Relaxed structures: HfTi2Se

Films of HfTi2Se were cut with (010) or (110) faces. Each has the bulk's composition, and bare surfaces. Indices refer to the conventional cell of the ordered crystal (Cmcm). The in-plane lattice was held at the bulk's, and all atoms relaxed.

HfTi2Se (Cmcm), relaxed in PBEsol:
{"group": "Cmcm", "cell": {"a": 3.5, "b": 9.756, "c": 7.921}, "sites": [["Hf", "4c", 0, 0.0499, 0.75], ["Se", "4c", 0, 0.2339, 0.25], ["Ti", "8f", 0, 0.3604, 0.5437]]}

The (010) surface of HfTi2Se (Cmcm), 14.6 Å film, relaxed in r2SCAN:
24
Lattice="8.0336 0 0 0 3.5247 0 0 0 26.6605" pbc="T T F"
Hf 2.008 0 6.612
Ti 4.235 1.762 7.364
Ti 7.815 1.762 7.364
Se 6.025 0 8.106
Se 2.008 1.762 8.648
Ti 0.338 0 9.473
Ti 3.679 0 9.473
Hf 6.025 1.762 10.352
Hf 2.008 1.762 11.396
Ti 4.362 0 12.243
Ti 7.688 0 12.243
Se 6.025 1.762 13.148
Se 2.008 0 13.513
Ti 0.346 1.762 14.418
Ti 3.671 1.762 14.418
Hf 6.025 0 15.265
Hf 2.008 0 16.309
Ti 4.355 1.762 17.187
Ti 7.695 1.762 17.187
Se 6.025 0 18.012
Se 2.008 1.762 18.554
Ti 0.218 0 19.296
Ti 3.799 0 19.296
Hf 6.025 1.762 20.048

The (010) surface of HfTi2Se (Cmcm), 14.6 Å film, relaxed in PBEsol:
24
Lattice="7.9212 0 0 0 3.4997 0 0 0 26.6605" pbc="T T F"
Hf 1.98 0 6.658
Ti 4.194 1.75 7.398
Ti 7.688 1.75 7.398
Se 5.941 0 8.182
Se 1.98 1.75 8.665
Ti 0.341 0 9.496
Ti 3.62 0 9.496
Hf 5.941 1.75 10.388
Hf 1.98 1.75 11.396
Ti 4.314 0 12.255
Ti 7.568 0 12.255
Se 5.941 1.75 13.168
Se 1.98 0 13.492
Ti 0.353 1.75 14.405
Ti 3.607 1.75 14.405
Hf 5.941 0 15.265
Hf 1.98 0 16.273
Ti 4.302 1.75 17.165
Ti 7.58 1.75 17.165
Se 5.941 0 17.995
Se 1.98 1.75 18.479
Ti 0.234 0 19.262
Ti 3.727 0 19.262
Hf 5.941 1.75 20.003

The (110) surface of HfTi2Se (Cmcm), 9.9 Å film, relaxed in r2SCAN:
24
Lattice="8.0336 0 0 0 5.2181 0 0 0 21.9635" pbc="T T F"
Ti 4.525 4.348 6.604
Ti 7.526 4.348 6.604
Se 2.008 3.391 6.71
Hf 6.025 1.706 7.557
Hf 2.008 0.735 7.875
Se 6.025 4.237 8.561
Ti 0.356 3.076 8.845
Ti 3.66 3.076 8.845
Ti 4.349 0.496 9.773
Ti 7.701 0.496 9.773
Se 2.008 4.539 10.196
Hf 6.025 2.835 10.846
Hf 2.008 1.925 11.118
Se 6.025 0.222 11.768
Ti 0.332 4.265 12.19
Ti 3.684 4.265 12.19
Ti 4.373 1.684 13.118
Ti 7.677 1.684 13.118
Se 2.008 0.523 13.403
Hf 6.025 4.025 14.088
Hf 2.008 3.055 14.406
Se 6.025 1.369 15.254
Ti 0.508 0.413 15.359
Ti 3.509 0.413 15.359

The (110) surface of HfTi2Se (Cmcm), 9.9 Å film, relaxed in PBEsol:
24
Lattice="7.9212 0 0 0 5.1825 0 0 0 21.9635" pbc="T T F"
Ti 4.458 4.349 6.637
Ti 7.424 4.349 6.637
Se 1.98 3.344 6.758
Hf 5.941 1.682 7.588
Hf 1.98 0.726 7.893
Se 5.941 4.192 8.576
Ti 0.363 3.061 8.858
Ti 3.598 3.061 8.858
Ti 4.299 0.49 9.784
Ti 7.583 0.49 9.784
Se 1.98 4.517 10.203
Hf 5.941 2.812 10.853
Hf 1.98 1.916 11.11
Se 5.941 0.211 11.761
Ti 0.339 4.238 12.18
Ti 3.622 4.238 12.18
Ti 4.323 1.666 13.105
Ti 7.558 1.666 13.105
Se 1.98 0.535 13.387
Hf 5.941 4.002 14.07
Hf 1.98 3.046 14.376
Se 5.941 1.384 15.206
Ti 0.497 0.379 15.327
Ti 3.464 0.379 15.327
